Relaxed structures: amorphous SiO2/HfO2 with an oxide layer of 75% Cs and 25% Ac

Each slab has the added oxide between SiO2 below and HfO2 above. Learned potentials melted, quenched and relaxed it. DFT then relaxed only its middle, for up to 12 steps.

A slab (Ac2Cs6Hf24O102Si24), relaxed in r2SCAN:
158
Lattice="10.5 0 0 0 10.5 0 0 0 30" pbc="T T F"
O 2.121 7.28 5.049
O 0.8 4.905 5.065
O 0.813 2.128 5.41
O 10.127 7.461 5.42
O 3.674 9.359 5.354
O 4.831 1.484 5.458
O 3.021 3.514 5.525
Si 0.868 6.426 5.632
O 6.137 9.443 5.689
Si 1.425 3.586 5.813
O 0.05 10.174 5.823
Si 4.831 10.38 5.932
Si 3.241 7.932 6.02
Si 4.372 2.923 6.214
O 5.405 4.219 6.198
O 4.287 6.705 6.205
O 6.742 6.724 6.441
Si 9.913 8.779 6.373
Si 0.687 0.964 6.56
O 8.355 8.876 6.603
Si 6.857 8.357 6.685
Si 5.452 5.758 6.812
O 2.126 0.716 7.302
O 1.055 6.288 7.251
O 1.073 3.748 7.388
O 2.691 8.242 7.538
O 4.603 10.493 7.525
O 10.264 1.556 7.784
O 4.023 2.496 7.757
O 0.096 8.623 7.835
Si 1.317 7.613 8.141
Si 3.498 0.993 8.155
O 6.269 8.581 8.171
O 5.309 5.519 8.418
O 7.046 0.703 8.457
Si 0.381 2.865 8.543
O 6.992 3.437 8.731
O 9.799 4.006 9.022
O 7.922 5.777 9.232
Si 6.894 9.719 9.163
Si 6.542 4.898 9.283
Si 7.227 1.989 9.441
O 1.643 7.318 9.688
O 3.582 0.837 9.783
O 8.196 9.139 9.798
O 0.787 2.28 10.021
O 8.656 1.789 10.125
Si 9.127 5.012 10.052
O 5.733 9.92 10.314
O 5.951 1.999 10.459
O 10.167 6.091 10.631
Cs 4.419 7.489 10.641
Si 4.941 0.779 10.732
O 5.995 5.078 10.795
Si 10.082 1.433 10.868
O 0.013 10.422 10.993
Si 1.134 6.626 11.097
O 8.386 4.408 11.388
O 2.253 5.517 11.501
Ac 9.103 8.602 11.818
Si 7.094 5.207 12.036
O 3.741 3.4 12.076
O 4.692 0.642 12.323
O 0.884 7.658 12.265
O 9.789 1.971 12.396
O 7.459 6.671 12.523
Si 2.572 4.441 12.714
O 7.161 1.573 12.94
O 6.303 4.35 13.181
Si 4.803 3.734 13.301
Cs 1.8 0.264 13.354
Si 8.713 1.349 13.473
O 1.323 3.928 13.488
Si 5.768 1.024 13.59
O 8.868 10.216 13.58
O 3.797 4.949 13.846
O 4.992 2.397 14.21
O 5.955 10.348 14.596
Cs 10.177 6.12 14.769
O 8.909 1.877 14.976
Cs 5.074 7.664 15.124
O 0.205 8.839 15.711
Cs 1.517 2.885 16.178
Cs 7.021 3.702 16.197
Ac 8.349 10.131 16.154
O 2.819 0.18 17.13
O 7.204 7.565 17.152
Hf 1.348 9.33 17.172
O 10.418 0.435 17.411
O 6.968 1.214 17.406
O 2.114 7.577 17.918
Hf 6.613 6.554 18.644
O 1.699 4.838 18.728
O 4.941 5.03 18.74
O 8.039 5.111 18.721
O 4.784 7.515 18.891
O 4.998 10.1 18.977
Hf 3.216 0.65 19.075
Hf 3.139 6.252 19.053
Hf 6.517 0.984 19.224
O 1.388 9.92 19.183
O 8.438 10.417 19.179
Hf 10.323 0.911 19.309
O 4.578 2.133 19.394
O 1.715 1.97 19.603
O 9.822 2.799 19.717
O 6.931 2.702 20.204
O 6.922 7.781 20.223
O 10.074 7.821 20.244
Hf 1.249 3.846 20.316
Hf 5.095 3.85 20.383
Hf 8.409 4.154 20.363
Hf 4.952 8.785 20.479
Hf 8.483 8.973 20.589
O 2.971 7.471 20.667
Hf 1.319 8.614 20.658
O 3.197 4.716 20.856
O 3.252 10.117 20.927
O 10.196 4.99 21.012
O 6.608 5.105 21.005
O 6.598 10.183 21.021
O 10.217 10.291 21.06
O 1.421 3.793 22.622
O 4.918 3.795 22.624
O 8.42 3.79 22.626
O 1.42 9.042 22.638
O 4.918 9.043 22.638
O 8.419 9.039 22.637
O 1.421 1.068 22.826
O 4.923 1.068 22.828
O 8.421 1.062 22.831
O 1.42 6.32 22.823
O 4.925 6.32 22.828
O 8.422 6.318 22.824
Hf 3.171 5.208 23.108
Hf 6.673 5.205 23.111
Hf 10.171 5.205 23.108
Hf 3.171 10.455 23.122
Hf 6.67 10.453 23.124
Hf 10.172 10.453 23.122
Hf 1.422 2.544 24.207
Hf 4.921 2.543 24.209
Hf 8.422 2.539 24.21
Hf 1.421 7.787 24.217
Hf 4.923 7.789 24.219
Hf 8.423 7.786 24.217
O 3.171 1.397 24.638
O 6.671 1.394 24.643
O 10.172 1.395 24.64
O 3.167 3.836 24.579
O 6.667 3.832 24.581
O 10.174 3.834 24.579
O 3.171 6.641 24.637
O 6.676 6.639 24.642
O 10.171 6.64 24.639
O 3.17 9.081 24.593
O 6.666 9.08 24.595
O 10.171 9.081 24.593

A slab (Ac2Cs6Hf24O102Si24), relaxed in r2SCAN:
158
Lattice="10.5 0 0 0 10.5 0 0 0 30" pbc="T T F"
O 8.537 1.519 5.134
O 7.318 6.586 5.236
O 7.627 9.33 5.17
O 8.149 4.062 5.409
O 9.685 7.836 5.366
O 0.241 3.421 5.477
O 1.026 5.926 5.64
Si 9.214 2.897 5.793
O 5.529 4.662 5.781
Si 8.112 7.9 5.8
Si 7.677 0.293 5.865
O 2.837 4.144 6.028
Si 7.079 5.138 5.97
Si 0.442 7.311 6.219
O 6.146 0.677 6.298
Si 1.261 4.443 6.278
O 1.574 8.473 6.485
Si 4.309 4.074 6.707
O 4.557 2.524 7.019
O 8.451 0.153 7.282
O 9.367 2.627 7.391
O 7.882 7.853 7.421
Si 5.653 1.527 7.617
O 7.405 5.312 7.562
O 10.353 6.924 7.669
O 3.285 7.091 7.782
O 0.984 4.418 7.897
Si 2.449 8.462 7.868
O 4.376 4.827 8.141
Si 8.473 1.536 8.151
O 7.002 2.208 8.221
O 3.362 9.729 8.216
Si 7.291 6.694 8.41
O 5.745 7.101 8.559
Si 4.351 6.326 8.717
O 5.193 0.719 8.93
Si 0.049 7.725 9.118
O 1.56 8.251 9.197
O 1.288 2.152 9.283
Si 0.823 3.715 9.323
O 9.724 9.117 9.251
O 9.14 1.251 9.543
Si 4.098 10.222 9.572
O 7.853 6.667 9.907
O 9.934 3.778 10.197
O 1.877 4.525 10.25
Si 9.579 10.383 10.245
O 3.995 6.213 10.272
O 3.048 0.568 10.429
O 10.281 6.829 10.449
Si 1.679 1.34 10.642
O 4.761 9.159 10.573
O 0.474 0.284 11.011
O 8.236 10.059 11.065
Si 8.832 6.637 11.191
Cs 6.029 2.399 11.56
O 2.047 2.452 11.787
Si 9.654 3.884 11.822
Si 1.977 4.108 11.803
Si 4.461 5.871 11.809
O 8.745 5.233 11.992
O 5.797 5.125 12.069
Si 4.765 8.907 12.234
O 8.625 7.821 12.307
O 9.018 2.531 12.421
O 3.17 4.946 12.464
O 4.36 7.343 12.529
Si 7.918 9.322 12.456
O 0.556 4.343 12.569
O 6.359 9.058 12.673
O 3.852 9.865 13.052
O 8.566 10.335 13.538
Si 8.716 1.554 13.836
Cs 1.877 7.848 14.069
O 7.277 2.033 14.345
Cs 3.217 1.68 14.418
O 10.014 1.608 14.723
Cs 7.54 6.243 14.948
Cs 5.754 9.417 16.139
Cs 0.667 3.972 16.216
O 3.108 8.161 16.476
Ac 10.238 10.352 16.572
O 1.656 1.295 16.669
Ac 6.585 2.674 16.722
O 4.49 1.463 16.942
O 8.662 8.401 17.048
O 8.203 4.496 17.106
O 8.44 1.315 17.32
Hf 2.906 1.124 18.123
O 1.594 9.732 18.317
Hf 3.019 8.145 18.36
O 5.143 3.627 18.604
O 2.125 6.239 18.588
O 2.469 3.152 18.689
O 10.05 6.493 18.729
O 4.209 9.884 18.738
O 10.153 3.035 18.825
O 4.636 6.646 18.757
Hf 8.884 4.795 18.93
Hf 8.696 8.087 18.973
O 9.57 10.079 19.045
Hf 3.495 4.848 19.184
Hf 8.73 1.51 19.29
O 7.601 6.26 19.508
O 6.789 1.06 19.627
O 6.865 8.663 19.683
O 7.735 3.335 19.804
O 1.897 1.132 20.104
Hf 5.856 2.931 20.316
Hf 1.022 2.991 20.334
Hf 0.87 6.475 20.33
Hf 5.863 6.812 20.299
O 1.932 8.225 20.336
Hf 0.78 9.914 20.263
Hf 5.478 10.083 20.253
O 2.133 4.766 20.685
O 4.611 1.392 20.821
O 10.048 4.798 20.793
O 4.908 4.862 20.792
O 9.908 8.198 20.775
O 9.994 1.361 20.877
O 4.655 8.319 20.9
O 0.664 3.055 22.476
O 5.912 3.06 22.456
O 0.663 6.56 22.479
O 5.91 6.564 22.458
O 0.664 10.062 22.478
O 5.91 10.071 22.454
O 3.383 3.062 22.66
O 8.637 3.057 22.664
O 3.38 6.564 22.656
O 8.637 6.561 22.666
O 3.381 10.063 22.657
O 8.637 10.059 22.662
Hf 4.5 1.313 22.938
Hf 4.499 4.813 22.939
Hf 4.498 8.315 22.937
Hf 9.755 1.308 22.958
Hf 9.752 4.808 22.961
Hf 9.753 8.311 22.961
Hf 7.16 3.058 24.044
Hf 7.16 6.561 24.045
Hf 7.16 10.062 24.043
Hf 1.919 3.059 24.058
Hf 1.919 6.561 24.059
Hf 1.919 10.061 24.059
O 0.624 1.313 24.436
O 5.868 1.317 24.415
O 0.622 4.81 24.435
O 5.867 4.815 24.412
O 0.623 8.312 24.436
O 5.868 8.32 24.408
O 3.068 1.31 24.476
O 8.31 1.307 24.477
O 3.066 4.812 24.474
O 8.306 4.808 24.476
O 3.067 8.311 24.475
O 8.307 8.312 24.478

A slab (Ac2Cs6Hf24O102Si24), relaxed in r2SCAN:
158
Lattice="10.5 0 0 0 10.5 0 0 0 30" pbc="T T F"
O 0.289 7.352 5.116
O 8.168 8.371 5.114
O 5.524 9.154 5.246
O 7.539 0.433 5.274
O 8.546 5.795 5.324
O 2.95 8.216 5.321
O 7.878 3.098 5.65
Si 9.219 7.242 5.649
Si 7.068 9.426 5.716
O 3.415 0.221 5.976
O 9.895 1.526 6.043
O 10.325 4.081 6.021
Si 1.636 7.568 6.042
Si 4.06 9.236 5.975
Si 8.732 4.411 6.142
Si 8.265 1.59 6.151
O 1.94 2.366 6.169
Si 0.412 2.685 6.586
O 2.099 6.208 6.815
Si 2.875 1.327 7.02
O 1.203 8.597 7.232
O 9.375 7.399 7.266
O 7.112 9.356 7.348
O 4.313 8.902 7.526
O 7.849 1.303 7.73
O 4.19 2.051 7.666
O 8.316 4.594 7.686
Si 10.303 8.498 8.029
O 9.588 9.929 7.98
O 1.874 0.763 8.21
O 0.317 2.795 8.214
O 5.764 4.244 8.215
O 3.12 4.274 8.24
Si 2.657 5.803 8.289
Si 8.041 10.284 8.315
Si 4.426 3.384 8.568
O 3.954 6.67 8.745
Si 7.268 4.405 8.873
Si 4.005 8.289 8.956
Si 1.014 1.702 9.213
O 1.45 5.867 9.379
O 10.417 7.999 9.558
O 7.754 3.132 9.733
O 2.624 8.803 9.661
O 7.332 5.678 9.883
O 7.628 10.257 9.868
O 5.18 8.676 9.993
O 0.012 0.829 10.077
O 4.503 3.086 10.189
O 2.107 2.283 10.275
Si 0.493 6.72 10.37
O 4.242 0.578 10.707
Si 3.536 2.017 10.989
O 9.773 5.908 11.029
Si 2.129 8.85 11.229
Si 4.859 9.68 11.238
Si 8.148 2.888 11.288
Si 8.132 5.807 11.343
Si 7.562 0.146 11.454
O 1.507 7.339 11.528
O 7.121 1.693 11.747
O 9.6 2.375 11.661
O 1.081 9.908 11.729
Si 10.435 0.83 11.75
Cs 4.808 5.745 11.798
O 7.887 4.308 12.039
O 3.607 8.948 12.031
O 6.248 9.843 12.06
O 9.031 10.418 12.12
O 7.507 6.897 12.259
O 3.372 2.234 12.575
O 0.852 1.467 12.978
Si 2.238 1.81 13.766
Cs 9.676 8.014 13.786
Cs 2.879 7.927 14.585
O 2.676 0.572 14.675
O 2.046 3.147 14.686
Cs 9.346 2.819 14.93
Cs 5.74 1.078 15.637
O 9.822 10.097 15.918
Cs 6.339 5.756 16.17
O 0.438 5.028 16.365
O 8.873 7.294 16.471
Hf 2.106 3.945 16.553
O 3.19 5.771 16.661
Ac 1.495 0.125 16.88
O 3.793 2.861 17.022
O 7.407 3.196 16.962
O 1.136 7.926 17.023
O 0.772 2.482 17.408
Hf 8.899 9.143 17.353
O 7.071 9.694 17.507
Hf 10.274 6.439 17.564
O 3.699 8.944 17.65
Hf 2.842 7.227 17.959
O 10.092 10.209 18.603
Hf 7.241 3.173 18.815
O 5.551 4.43 18.775
O 9.242 4.795 18.798
Hf 4.043 2.842 18.929
O 2.169 3.956 18.92
O 3.058 1.074 19.096
O 5.793 1.789 19.107
O 1.302 6.503 19.137
O 9.301 7.483 19.108
Hf 0.121 3.106 19.229
Ac 5.612 9.764 19.436
O 8.831 2.083 19.508
O 3.849 6.594 19.734
O 6.92 6.943 20.115
Hf 8.723 6.067 20.347
Hf 9.341 0.269 20.37
Hf 2.206 5.354 20.417
Hf 5.535 5.59 20.402
O 0.649 1.643 20.471
Hf 2.073 0.126 20.555
O 7.349 4.443 20.777
O 7.658 9.808 20.778
O 3.908 4.16 20.872
O 0.388 4.479 20.859
O 0.449 9.522 20.943
O 3.671 9.505 20.926
O 2.151 0.342 22.537
O 5.648 0.339 22.536
O 9.151 0.336 22.536
O 2.144 5.59 22.532
O 5.651 5.587 22.534
O 9.153 5.587 22.534
O 2.149 3.063 22.727
O 5.651 3.062 22.727
O 9.15 3.059 22.723
O 2.151 8.315 22.728
O 5.65 8.312 22.726
O 9.15 8.311 22.725
Hf 0.399 4.181 23.016
Hf 3.9 4.179 23.015
Hf 7.402 4.178 23.016
Hf 0.401 9.431 23.019
Hf 3.901 9.432 23.02
Hf 7.401 9.429 23.018
Hf 2.15 1.596 24.12
Hf 5.65 1.594 24.119
Hf 9.15 1.595 24.118
Hf 2.149 6.844 24.116
Hf 5.65 6.844 24.115
Hf 9.15 6.843 24.117
O 0.4 0.304 24.491
O 3.901 0.304 24.492
O 7.4 0.303 24.488
O 0.398 2.745 24.545
O 3.899 2.746 24.545
O 7.402 2.745 24.546
O 0.4 5.553 24.489
O 3.896 5.554 24.483
O 7.402 5.553 24.486
O 0.399 7.995 24.546
O 3.9 7.994 24.545
O 7.399 7.994 24.545

A slab (Ac2Cs6Hf24O102Si24), relaxed in r2SCAN:
158
Lattice="10.5 0 0 0 10.5 0 0 0 30" pbc="T T F"
O 8.62 4.161 5.089
O 0.747 5.16 5.247
O 5.714 4.137 5.281
O 2.702 7.331 5.374
O 5.277 7.773 5.561
O 3.892 2.138 5.709
O 7.341 6.293 5.698
Si 7.195 4.681 5.759
Si 10.064 4.243 5.908
O 3.81 9.864 5.886
O 3.202 4.806 5.997
Si 2.022 5.938 5.963
Si 4.367 3.67 6.131
Si 3.845 8.242 6.128
O 0.061 2.708 6.258
O 7.486 8.92 6.347
Si 6.628 7.547 6.414
O 9.301 0.423 6.527
Si 3.911 0.792 6.667
Si 8.727 9.537 7.178
O 7.202 4.192 7.297
O 1.394 6.51 7.346
O 9.757 8.275 7.26
Si 9.943 1.676 7.382
O 9.688 4.899 7.36
O 2.667 0.768 7.677
O 5.21 1.019 7.663
O 4.679 3.568 7.721
O 3.847 7.892 7.732
O 6.277 7.185 7.981
Si 0.535 7.675 8.067
Si 8.517 4.153 8.217
O 8.979 2.593 8.333
O 1.433 8.998 8.31
O 0.371 0.977 8.513
Si 5.148 2.332 8.649
O 8.257 10.079 8.628
Si 1.675 0.043 8.714
Si 4.896 7.31 8.839
O 0.165 7.049 9.5
O 8.487 4.89 9.615
O 6.295 2.864 9.705
O 4.832 5.948 9.701
O 4.103 2.106 9.934
O 4.732 8.558 9.878
Si 8.179 9.674 10.223
O 2.139 0.063 10.251
O 7.15 8.457 10.614
O 9.628 9.122 10.732
Si 5.19 2.798 10.986
Si 10.228 7.613 10.957
O 7.673 0.436 11.091
Si 8.502 5.074 11.238
Si 5.407 5.656 11.225
Si 5.63 8.51 11.215
O 4.654 4.24 11.548
O 9.165 6.566 11.536
O 6.921 5.32 11.556
Si 2.573 0.385 11.739
Cs 1.56 4.467 11.652
O 1.018 7.654 11.912
O 5.201 7.115 11.96
O 9.16 3.967 12.108
O 5.49 9.829 12.121
O 5.775 1.923 12.183
O 2.687 1.786 12.332
Si 6.64 0.535 12.392
O 2.61 9.578 12.618
Si 1.65 8.364 13.263
Cs 10.133 1.559 13.452
O 7.298 0.433 13.794
O 2.768 7.369 13.885
Cs 7.307 7.648 14.205
O 0.561 8.964 14.216
O 2.109 4.961 14.623
O 4.799 5.699 14.696
Cs 7.373 3.445 14.824
Si 3.261 6.105 14.825
Cs 3.936 10.491 15.444
O 1.641 1.621 15.629
Hf 2.092 3.413 16.036
O 10.381 3.896 16.182
O 4.038 3.571 16.365
O 3.155 6.499 16.436
O 9.009 7.737 16.496
Ac 10.285 9.943 16.537
O 9.059 1.522 16.689
O 6.322 6.813 16.811
Ac 0.273 6.198 16.916
Hf 4.979 5.307 16.984
O 1.573 8.514 17.291
Hf 10.181 2.602 17.812
O 1.533 3.88 17.968
Hf 7.658 7.59 18.018
Cs 6.393 1.52 18.085
Hf 3.133 7.798 18.23
O 0.817 0.887 18.327
O 5.912 4.267 18.413
O 4.553 9.248 18.357
O 8.443 9.537 18.361
O 4.28 6.129 18.702
O 8.743 6.064 18.659
O 1.546 6.378 18.984
O 8.772 3.269 19.051
O 3.552 3.324 19.871
Hf 1.834 4.308 19.948
O 6.783 8.171 19.881
Hf 4.897 4.755 20.102
Hf 1.365 0.922 20.21
O 0.693 2.721 20.207
Hf 8.603 4.799 20.198
O 2.962 8.288 20.201
Hf 4.934 9.441 20.325
Hf 8.445 9.461 20.344
O 10.014 8.151 20.357
Hf 1.226 7.358 20.703
O 6.618 0.078 20.788
O 3.314 0.295 20.779
O 6.764 5.25 20.844
O 10.46 5.446 20.845
O 10.123 0.223 20.855
O 3.092 5.636 20.939
O 1.464 4.083 22.482
O 4.963 4.088 22.48
O 8.471 4.083 22.482
O 1.467 9.332 22.49
O 4.966 9.336 22.488
O 8.475 9.331 22.491
O 1.463 1.36 22.685
O 4.965 1.362 22.68
O 8.467 1.358 22.684
O 1.466 6.611 22.683
O 4.967 6.614 22.675
O 8.468 6.611 22.68
Hf 3.213 0.248 22.973
Hf 6.715 0.249 22.972
Hf 10.217 0.246 22.976
Hf 3.217 5.5 22.964
Hf 6.716 5.501 22.963
Hf 10.217 5.498 22.968
Hf 1.464 2.837 24.07
Hf 4.964 2.838 24.064
Hf 8.465 2.835 24.068
Hf 1.467 8.083 24.075
Hf 4.968 8.084 24.07
Hf 8.47 8.082 24.073
O 3.214 4.133 24.439
O 6.713 4.131 24.434
O 10.214 4.131 24.444
O 3.215 9.38 24.446
O 6.718 9.38 24.444
O 3.215 1.692 24.495
O 6.713 1.691 24.492
O 10.213 1.69 24.498
O 3.22 6.938 24.492
O 6.717 6.938 24.491
O 10.216 6.936 24.496
O 10.22 9.378 24.453

A slab (Ac2Cs6Hf24O102Si24), relaxed in r2SCAN:
158
Lattice="10.5 0 0 0 10.5 0 0 0 30" pbc="T T F"
O 6.755 5.609 5.146
O 3.919 6.022 5.136
O 9.316 6.219 5.154
O 10.026 8.776 5.153
O 8.464 3.611 5.321
O 1.366 6.71 5.319
O 8.96 0.891 5.535
Si 8.218 5.173 5.72
Si 10.4 7.28 5.721
O 2.693 2.35 5.833
Si 5.292 5.45 5.82
O 5.055 3.831 5.887
O 0.951 0.298 6
Si 9.948 10.167 6.003
Si 8.991 2.382 6.24
Si 2.692 6.386 6.171
O 4.995 1.237 6.528
Si 4.161 2.634 6.505
O 0.071 2.704 6.512
Si 1.38 1.749 6.599
O 3.12 7.67 7.065
O 5.299 9.043 7.139
O 5.401 6.365 7.187
O 2.547 5.173 7.264
O 8.339 5.241 7.339
O 10.437 7.407 7.351
O 9.418 9.768 7.501
O 8.08 2.36 7.593
Si 5.199 0.071 7.654
Si 4.609 7.704 7.722
O 3.86 3.095 8.027
O 1.715 1.569 8.162
O 6.625 0.3 8.361
Si 9.597 8.398 8.351
O 3.906 0.121 8.632
Si 3.162 4.442 8.591
O 8.208 7.57 8.62
Si 8.342 5.941 8.779
Si 7.547 1.528 8.86
Si 2.688 0.963 9.306
O 4.412 5.16 9.342
O 4.561 7.685 9.373
O 7.14 5.258 9.631
O 1.998 4.49 9.705
O 9.656 5.584 9.651
O 8.847 1.177 9.775
O 6.533 2.324 9.847
O 10.137 8.819 9.787
O 1.729 10.451 10.127
O 1.439 7.076 10.301
O 3.195 2.019 10.428
Si 4.516 6.393 10.381
Si 1.878 5.61 10.879
Si 0.294 7.977 10.999
O 9.556 3.49 11.078
Si 9.226 1.94 11.174
Si 6.846 5.182 11.226
Si 9.68 5.254 11.28
O 5.809 6.442 11.388
Si 6.36 2.313 11.465
O 3.333 6.08 11.467
Si 1.251 0.102 11.664
O 9.754 7.027 11.747
O 6.069 3.878 11.776
O 10.442 1.08 11.856
O 0.742 5.092 11.897
O 5.133 1.427 12.042
O 7.806 1.771 12.065
Si 3.497 1.898 12.059
O 8.203 5.295 12.063
O 0.807 9.09 12.094
O 2.544 0.586 12.519
Cs 7.335 8.982 12.46
O 3.219 3.108 12.982
Cs 9.788 3.551 14.314
Cs 4.668 5.04 14.489
Cs 10.274 7.985 14.878
O 7.207 4.352 15.181
O 7.257 8.749 15.392
Cs 3.916 8.721 15.488
Cs 2.417 1.921 16.012
O 9.681 0.078 16.2
O 1.708 9.703 16.582
Ac 7.512 0.696 16.69
O 9.006 2.909 16.915
Hf 7.464 4.239 17.046
Hf 7.224 7.77 17.035
O 8.519 6.096 17.13
O 5.461 6.856 17.08
O 6.11 2.686 17.309
Hf 0.226 9.934 17.732
O 8.963 8.526 18.043
O 6.338 9.37 18.054
O 4.215 1.152 18.292
O 3.449 4.593 18.403
O 0.9 1.288 18.486
O 0.479 4.734 18.516
O 0.831 7.942 18.522
O 6.064 4.873 18.593
O 3.64 8.148 18.713
O 8.676 0.919 18.836
Hf 9.717 2.613 18.789
Hf 9.806 6.528 18.783
Hf 4.778 3.037 18.869
Hf 4.497 6.299 18.856
Hf 4.583 9.897 19.073
O 8.411 4.009 19.264
O 8.149 6.698 19.892
Hf 1.814 4.586 19.988
O 2.904 2.82 20.056
O 2.831 6.307 20.202
Hf 1.91 8.112 20.187
Ac 8.036 9.396 20.246
O 2.813 10.005 20.182
Hf 1.767 1.187 20.333
Hf 7.085 4.986 20.376
O 5.778 3.19 20.549
O 0.283 9.934 20.536
O 0.37 2.916 20.562
O 5.553 6.396 20.563
O 0.356 6.487 20.588
O 5.685 10.002 20.622
O 3.897 1.233 22.215
O 9.148 1.238 22.213
O 3.901 4.734 22.216
O 9.151 4.739 22.214
O 3.903 8.239 22.218
O 9.155 8.231 22.216
O 1.172 1.232 22.409
O 6.422 1.234 22.412
O 1.176 4.734 22.411
O 6.426 4.735 22.41
O 1.181 8.233 22.409
O 6.428 8.232 22.411
Hf 0.059 2.984 22.696
Hf 5.308 2.984 22.699
Hf 0.06 6.484 22.7
Hf 5.312 6.483 22.7
Hf 0.061 9.981 22.696
Hf 5.309 9.982 22.7
Hf 2.644 1.232 23.798
Hf 7.893 1.234 23.797
Hf 2.644 4.731 23.799
Hf 7.896 4.734 23.799
Hf 2.647 8.232 23.801
Hf 7.897 8.232 23.8
O 1.495 2.981 24.225
O 3.935 2.983 24.168
O 6.745 2.985 24.227
O 9.185 2.986 24.165
O 1.497 6.483 24.229
O 3.938 6.481 24.169
O 6.748 6.483 24.228
O 9.189 6.483 24.171
O 1.496 9.981 24.225
O 3.938 9.984 24.173
O 6.747 9.982 24.226
O 9.188 9.985 24.164

A slab (Ac2Cs6Hf24O102Si24), relaxed in r2SCAN:
158
Lattice="10.5 0 0 0 10.5 0 0 0 30" pbc="T T F"
O 10.09 9.16 5.033
O 9.346 1.275 5.117
O 10.116 6.56 5.102
O 9.196 4.045 5.248
O 2.081 8.043 5.342
Si 0.441 7.893 5.614
O 7.469 5.895 5.783
Si 9.2 10.285 5.809
Si 9.087 5.543 5.894
O 4.703 9.292 5.933
O 7.614 9.796 5.905
Si 9.341 2.633 6.038
O 5.853 1.203 6.099
O 4.55 5.86 6.089
Si 3.198 8.731 6.414
Si 6.062 10.117 6.444
O 5.995 3.833 6.56
Si 6.083 5.442 6.556
O 0.166 2.857 6.94
Si 6.465 2.39 7.042
O 8.076 2.392 7.017
O 2.293 9.936 7.009
O 10.027 10.475 7.214
Si 3.392 6.002 7.291
O 0.282 7.858 7.256
O 1.754 5.787 7.357
O 9.614 5.577 7.47
O 3.493 7.612 7.567
Si 1.002 10.329 7.908
O 6.267 6.156 7.999
Si 0.398 6.431 8.066
O 6.15 9.936 8.061
O 3.85 4.76 8.26
O 1.461 1.271 8.49
Si 0.568 2.601 8.482
O 6.029 2.026 8.56
O 1.426 3.854 9.034
Si 6.585 0.52 9.197
O 9.679 2.523 9.33
O 0.412 9.712 9.299
Si 3.013 3.932 9.402
O 8.245 7.33 9.388
O 8.204 0.212 9.488
Si 6.957 6.317 9.508
O 0.333 6.817 9.608
O 3.474 2.411 9.745
Si 9.613 10.231 10.197
O 7.626 5.05 10.364
Si 9.513 7.398 10.415
O 5.841 0.02 10.544
O 5.845 6.989 10.488
Si 9.315 2.389 10.922
O 3.316 4.474 10.921
O 9.552 8.873 11.054
Cs 2.645 10.24 11.064
O 10.037 0.939 11.224
O 5.357 2.727 11.375
Si 3.746 2.881 11.362
O 7.82 2.259 11.545
O 9.807 3.814 11.509
Si 8.688 5.003 11.665
O 9.44 6.425 11.67
Si 6.066 9.878 12.046
Si 5.91 7.466 12.064
O 7.135 8.625 12.159
O 4.827 8.753 12.29
O 2.945 2.182 12.498
Si 6.435 2.291 12.46
O 6.272 0.704 12.956
O 5.883 6.168 12.99
O 8.115 4.904 13.134
O 6.276 3.365 13.645
Si 6.687 4.974 13.94
Cs 1.86 4.713 14.206
Cs 2.488 9.613 14.703
O 6.68 5.348 15.43
Cs 8.997 1.552 15.57
O 3.404 5.663 16.424
O 0.876 0.442 16.7
O 0.419 5.226 16.675
O 3.694 0.043 16.9
O 6.025 8.412 17.014
O 6.555 1.073 17.141
O 1.879 8.162 17.074
Cs 9.04 8.388 17.338
Cs 2.867 2.827 17.379
Ac 5.585 6.106 17.615
Hf 1.996 6.331 17.643
O 8.405 3.249 17.705
Hf 5.328 10.027 17.779
Hf 1.923 10.033 18.016
Hf 9.682 4.733 18.178
Hf 6.896 2.297 18.644
O 5.461 3.79 18.745
O 8.028 5.762 18.98
O 0.405 6.295 19.047
O 3.449 6.091 19.174
O 3.942 9.146 19.248
O 0.419 9.409 19.224
O 0.448 3.72 19.28
O 5.782 0.615 19.543
O 2.302 0.914 19.509
O 8.252 1.316 19.862
O 7.591 8.411 20.002
Hf 4.38 4.315 20.501
O 5.549 6.762 20.474
Hf 3.957 0.477 20.738
Ac 0.1 1.748 20.707
O 4.143 2.396 20.674
Hf 3.85 7.77 20.738
Hf 7.611 6.459 20.797
Hf 7.434 10.167 20.799
Hf 0.645 5.356 20.866
Hf 0.44 8.466 20.909
O 1.952 7.102 21.072
O 9.593 7.014 21.169
O 2.351 4.361 21.338
O 9.505 4.281 21.383
O 6.061 4.428 21.412
O 2.46 9.553 21.413
O 5.544 9.576 21.449
O 9.421 9.848 21.434
O 0.583 0.499 23.009
O 4.094 0.494 23.014
O 7.594 0.498 23.011
O 0.578 5.747 23.007
O 4.093 5.743 23.009
O 7.582 5.749 23.01
O 0.583 3.223 23.2
O 4.086 3.217 23.198
O 7.583 3.222 23.202
O 0.588 8.473 23.196
O 4.091 8.47 23.201
O 7.589 8.472 23.207
Hf 2.334 4.337 23.488
Hf 5.835 4.34 23.492
Hf 9.332 4.341 23.491
Hf 2.339 9.589 23.493
Hf 5.842 9.589 23.496
Hf 9.339 9.593 23.494
Hf 0.584 1.756 24.592
Hf 4.087 1.756 24.593
Hf 7.586 1.756 24.593
Hf 0.585 7.007 24.587
Hf 4.088 7.003 24.59
Hf 7.588 7.003 24.594
O 2.336 0.464 24.96
O 5.843 0.465 24.965
O 9.339 0.465 24.967
O 2.335 2.905 25.018
O 5.832 2.907 25.022
O 9.334 2.908 25.02
O 2.335 5.714 24.952
O 5.837 5.714 24.966
O 9.333 5.715 24.962
O 2.336 8.154 25.018
O 5.836 8.155 25.023
O 9.342 8.156 25.02
